Relaxed structures: Cmcm NaAlF4(010) on F-43m InP(110)

4 cells of NaAlF4(010) on 3 of InP(110), with [100] along [1-1-2]; the film is strained by −0.1% and −2.2% in the plane and +0.9% along its normal. The learned potential PET-MAD placed the film on the substrate, for up to three pairs of terminations. DFT then relaxed up to 6 Å on each side of the interface, with the rest of the substrate held and the rest of the film rigid, and the same atoms of each slab alone.

The interface (24 Al, 96 F, 33 In, 24 Na and 33 P atoms), relaxed in r2SCAN+rVV10:
210
Lattice="4.162 5.886 0 -8.3241 5.886 0 0 0 57.6" pbc="T T F"
P -2.083 4.235 6.792
P 2.079 4.235 6.792
P -2.083 10.121 6.792
In -4.165 5.468 7.453
In -0.003 5.468 7.453
In -4.165 11.354 7.453
In -2.078 2.93 9.013
In -6.24 8.816 9.013
In -2.078 8.816 9.013
P 0.002 1.466 9.113
P -4.16 7.352 9.113
P 0.002 7.352 9.113
P -2.08 4.383 11.146
P 2.082 4.383 11.146
P -2.08 10.269 11.146
In -4.16 5.865 11.206
In 0.002 5.865 11.206
In -4.16 11.752 11.206
P 0 1.472 13.252
In -2.081 2.943 13.252
In 2.081 2.943 13.252
P -4.162 7.357 13.252
P 0 7.357 13.252
In -2.081 8.829 13.252
In 0 0 15.334
P -6.243 4.414 15.334
P -2.081 4.415 15.334
P 2.081 4.415 15.334
In -4.162 5.886 15.334
In 0 5.886 15.334
P 0 1.472 17.415
In -2.081 2.943 17.415
In 2.081 2.943 17.415
P -4.162 7.357 17.415
P 0 7.357 17.415
In -2.081 8.829 17.415
In 0 0 19.496
P -6.243 4.414 19.496
P -2.081 4.415 19.496
P 2.081 4.415 19.496
In -4.162 5.886 19.496
In 0 5.886 19.496
P 0 1.472 21.577
In -2.081 2.943 21.577
In 2.081 2.943 21.577
P -4.162 7.357 21.577
P 0 7.357 21.577
In -2.081 8.829 21.577
In -4.158 5.866 23.632
In 0 5.885 23.647
In -4.162 11.765 23.642
P -2.072 4.391 23.681
P 2.077 4.402 23.658
P -2.083 10.279 23.673
P 0.002 1.467 25.747
P -4.164 7.371 25.704
P 0.017 7.375 25.738
In -2.068 2.969 25.832
In 2.079 2.955 25.773
In -2.073 8.832 25.802
In -4.176 5.52 27.408
In -4.142 11.352 27.43
In 0.004 5.529 27.463
P 2.077 4.225 27.976
P -2.084 4.273 28.032
P -2.062 10.102 28.012
Na 1.551 2.754 30.597
Na -0.897 8.863 30.582
F -0.477 6.643 30.736
F -0.644 2.242 30.82
F -4.725 5.305 30.772
Na -2.556 5.627 30.809
F -6.987 6.38 30.791
F -4.662 9.578 30.787
F -2.933 3.379 30.93
F 1.337 4.928 30.906
F -2.881 7.79 30.866
Na 3.391 5.848 31.165
Al -5.857 5.809 32.012
Al 0.358 5.804 32.044
Al -3.789 8.729 32.029
F -2.472 10.029 32.045
Al -1.727 2.842 32.056
F -0.936 4.505 32.057
F -5.117 7.474 32.143
F 1.658 7.077 32.208
F -0.539 2.277 33.327
F -4.727 5.197 33.312
F -7.026 6.351 33.326
F -0.637 6.681 33.288
F -4.735 9.687 33.297
F -2.783 3.46 33.404
F 1.237 4.931 33.395
F -2.892 7.923 33.382
F 1.568 2.756 34.544
F 3.353 5.909 34.546
F -0.775 8.83 34.547
Al 0.379 1.393 34.614
Al -3.787 4.34 34.618
Al 2.446 4.338 34.615
F -2.648 5.743 34.562
Al -1.716 7.289 34.618
F -0.634 2.111 35.884
F -2.783 3.63 35.887
F -4.796 5.054 35.884
F 1.447 5.054 35.884
F -6.945 6.573 35.887
F -0.702 6.573 35.887
F -2.715 7.997 35.884
F -4.864 9.516 35.887
Na -0.668 4.342 36.261
Na -4.83 7.285 36.261
Na 1.413 7.285 36.261
Na -2.749 10.228 36.261
Na 0.371 1.398 37.858
Na -3.791 4.341 37.858
Na 2.452 4.341 37.858
Na -1.71 7.284 37.858
F 0.337 3.628 38.231
F -1.676 5.054 38.234
F -3.825 6.572 38.231
F 2.418 6.572 38.231
F -5.838 7.997 38.234
F 0.405 7.997 38.234
F -1.744 9.514 38.231
F -3.757 10.94 38.234
Al -0.668 4.34 39.503
Al -4.83 7.283 39.503
Al 1.413 7.283 39.503
Al -2.749 10.226 39.503
F -1.709 2.869 39.556
F -5.871 5.812 39.556
F 0.372 5.812 39.556
F -3.79 8.755 39.556
F 0.376 3.604 40.781
F -1.704 5.075 40.788
F -3.786 6.547 40.781
F 2.457 6.547 40.781
F -5.866 8.018 40.788
F 0.377 8.018 40.788
F -1.705 9.49 40.781
F -3.785 10.961 40.788
F 0.373 1.399 42.013
F -3.789 4.342 42.013
F 2.454 4.342 42.013
F -1.708 7.285 42.013
Al 1.413 2.869 42.066
Al -2.749 5.812 42.066
Al 3.494 5.812 42.066
Al -0.667 8.755 42.066
F 0.406 3.583 43.334
F -1.742 5.102 43.337
F -3.756 6.526 43.334
F 2.487 6.526 43.334
F -5.904 8.045 43.337
F 0.339 8.045 43.337
F -1.675 9.469 43.334
F -3.823 10.988 43.337
Na -1.708 2.87 43.711
Na -5.87 5.813 43.711
Na 0.373 5.813 43.711
Na -3.789 8.756 43.711
Na 1.411 2.87 45.308
Na -2.751 5.813 45.308
Na 3.492 5.813 45.308
Na -0.67 8.756 45.308
F -0.703 2.157 45.682
F -2.716 3.583 45.684
F -4.865 5.1 45.682
F 1.378 5.1 45.682
F -6.878 6.526 45.684
F -0.635 6.526 45.684
F -2.784 8.043 45.682
F -4.797 9.469 45.684
Al -1.708 2.868 46.95
Al -5.87 5.811 46.95
Al 0.373 5.811 46.95
Al -3.789 8.754 46.95
F -0.669 4.341 47.003
F -4.831 7.284 47.003
F 1.412 7.284 47.003
F -2.75 10.227 47.003
F -0.659 2.126 48.228
F -2.742 3.599 48.247
F -4.821 5.069 48.228
F 1.422 5.069 48.228
F -6.904 6.542 48.247
F -0.661 6.542 48.247
F -2.74 8.012 48.228
F -4.823 9.485 48.247
Al 0.372 1.397 49.549
F 1.414 2.868 49.468
Al -3.79 4.34 49.549
Al 2.453 4.34 49.549
F -2.748 5.811 49.468
F 3.495 5.811 49.468
Al -1.709 7.283 49.549
F -0.667 8.754 49.468
F -0.66 2.127 50.76
F -2.774 3.622 50.779
Na -0.676 4.346 50.809
F -4.822 5.07 50.76
F 1.421 5.07 50.76
F -6.936 6.565 50.779
F -0.693 6.565 50.779
Na -4.838 7.288 50.809
Na 1.405 7.288 50.809
F -2.741 8.013 50.76
F -4.855 9.508 50.779
Na -2.757 10.232 50.809

The strained slab of Cmcm NaAlF4(010) alone (24 Al, 96 F and 24 Na atoms), relaxed in r2SCAN+rVV10:
144
Lattice="4.162 5.886 0 -8.3241 5.886 0 0 0 33.6" pbc="T T F"
F -0.591 2.302 6.833
Na 1.561 2.77 6.792
F -2.83 3.448 6.846
F 1.283 4.955 6.832
F -4.751 5.248 6.832
Na -2.598 5.712 6.793
Na 3.343 5.924 6.784
F -6.992 6.392 6.847
F -0.543 6.685 6.848
F -2.88 7.897 6.83
Na -0.822 8.87 6.772
F -4.708 9.626 6.847
Al -1.705 2.872 8.055
F -0.92 4.524 8.132
Al -5.867 5.815 8.055
Al 0.376 5.816 8.055
F 1.672 7.107 8.13
F -5.083 7.467 8.135
Al -3.787 8.758 8.055
F -2.489 10.048 8.127
F -0.566 2.281 9.356
F -2.833 3.456 9.368
F 1.314 4.935 9.353
F -4.729 5.223 9.356
F -6.995 6.396 9.37
F -0.547 6.683 9.371
F -2.849 7.879 9.353
F -4.708 9.628 9.371
Al 0.377 1.399 10.636
F 1.541 2.784 10.57
Al -3.785 4.343 10.635
Al 2.458 4.343 10.635
F -2.624 5.728 10.569
F 3.372 5.903 10.568
Al -1.704 7.286 10.635
F -0.788 8.845 10.567
F -0.632 2.112 11.903
F -2.78 3.632 11.906
F -4.794 5.055 11.903
F 1.449 5.055 11.903
F -6.943 6.575 11.906
F -0.699 6.575 11.906
F -2.713 7.998 11.903
F -4.862 9.518 11.906
Na -0.665 4.343 12.28
Na -4.827 7.286 12.28
Na 1.416 7.286 12.28
Na -2.746 10.229 12.28
Na 0.373 1.399 13.877
Na -3.789 4.342 13.877
Na 2.454 4.342 13.877
Na -1.708 7.285 13.877
F 0.34 3.63 14.251
F -1.673 5.055 14.253
F -3.822 6.573 14.251
F 2.421 6.573 14.251
F -5.835 7.998 14.253
F 0.408 7.998 14.253
F -1.741 9.516 14.251
F -3.754 10.941 14.253
Al -0.666 4.341 15.522
Al -4.828 7.284 15.522
Al 1.415 7.284 15.522
Al -2.747 10.227 15.522
F -1.707 2.87 15.575
F -5.869 5.813 15.575
F 0.374 5.813 15.575
F -3.788 8.756 15.575
F 0.378 3.605 16.8
F -1.702 5.076 16.807
F -3.784 6.548 16.8
F 2.459 6.548 16.8
F -5.864 8.019 16.807
F 0.379 8.019 16.807
F -1.703 9.491 16.8
F -3.783 10.962 16.807
F 0.375 1.4 18.032
F -3.787 4.343 18.032
F 2.456 4.343 18.032
F -1.706 7.286 18.032
Al 1.416 2.87 18.085
Al -2.746 5.813 18.085
Al 3.497 5.814 18.085
Al -0.665 8.757 18.085
F 0.409 3.584 19.353
F -1.74 5.103 19.356
F -3.753 6.527 19.353
F 2.49 6.527 19.353
F -5.902 8.046 19.356
F 0.341 8.046 19.356
F -1.672 9.47 19.353
F -3.821 10.989 19.356
Na -1.706 2.871 19.73
Na -5.868 5.814 19.73
Na 0.375 5.814 19.73
Na -3.787 8.757 19.73
Na 1.414 2.871 21.327
Na -2.748 5.814 21.327
Na 3.495 5.814 21.327
Na -0.667 8.757 21.327
F -0.701 2.158 21.701
F -2.714 3.584 21.704
F -4.863 5.101 21.701
F 1.38 5.101 21.701
F -6.876 6.527 21.704
F -0.633 6.527 21.704
F -2.782 8.044 21.701
F -4.795 9.47 21.704
Al -1.705 2.869 22.969
F -0.667 4.342 23.022
Al -5.867 5.812 22.969
Al 0.376 5.812 22.969
F -4.829 7.285 23.022
F 1.414 7.285 23.022
Al -3.786 8.755 22.969
F -2.748 10.228 23.022
F -0.657 2.127 24.247
F -4.819 5.07 24.247
F 1.424 5.07 24.247
F -2.738 8.013 24.247
F -2.74 3.6 24.266
F -6.902 6.543 24.266
F -0.659 6.543 24.266
F -4.821 9.486 24.266
F 1.417 2.869 25.487
F -2.745 5.812 25.487
F 3.498 5.812 25.487
F -0.664 8.755 25.487
Al 0.374 1.399 25.568
Al -3.788 4.341 25.568
Al 2.455 4.341 25.568
Al -1.707 7.285 25.568
F -0.658 2.128 26.779
F -2.771 3.623 26.799
Na -0.673 4.347 26.828
F -4.82 5.071 26.779
F 1.423 5.071 26.779
F -6.933 6.566 26.799
F -0.69 6.566 26.799
Na -4.836 7.29 26.828
Na 1.407 7.29 26.828
F -2.739 8.014 26.779
F -4.852 9.509 26.799
Na -2.755 10.233 26.828
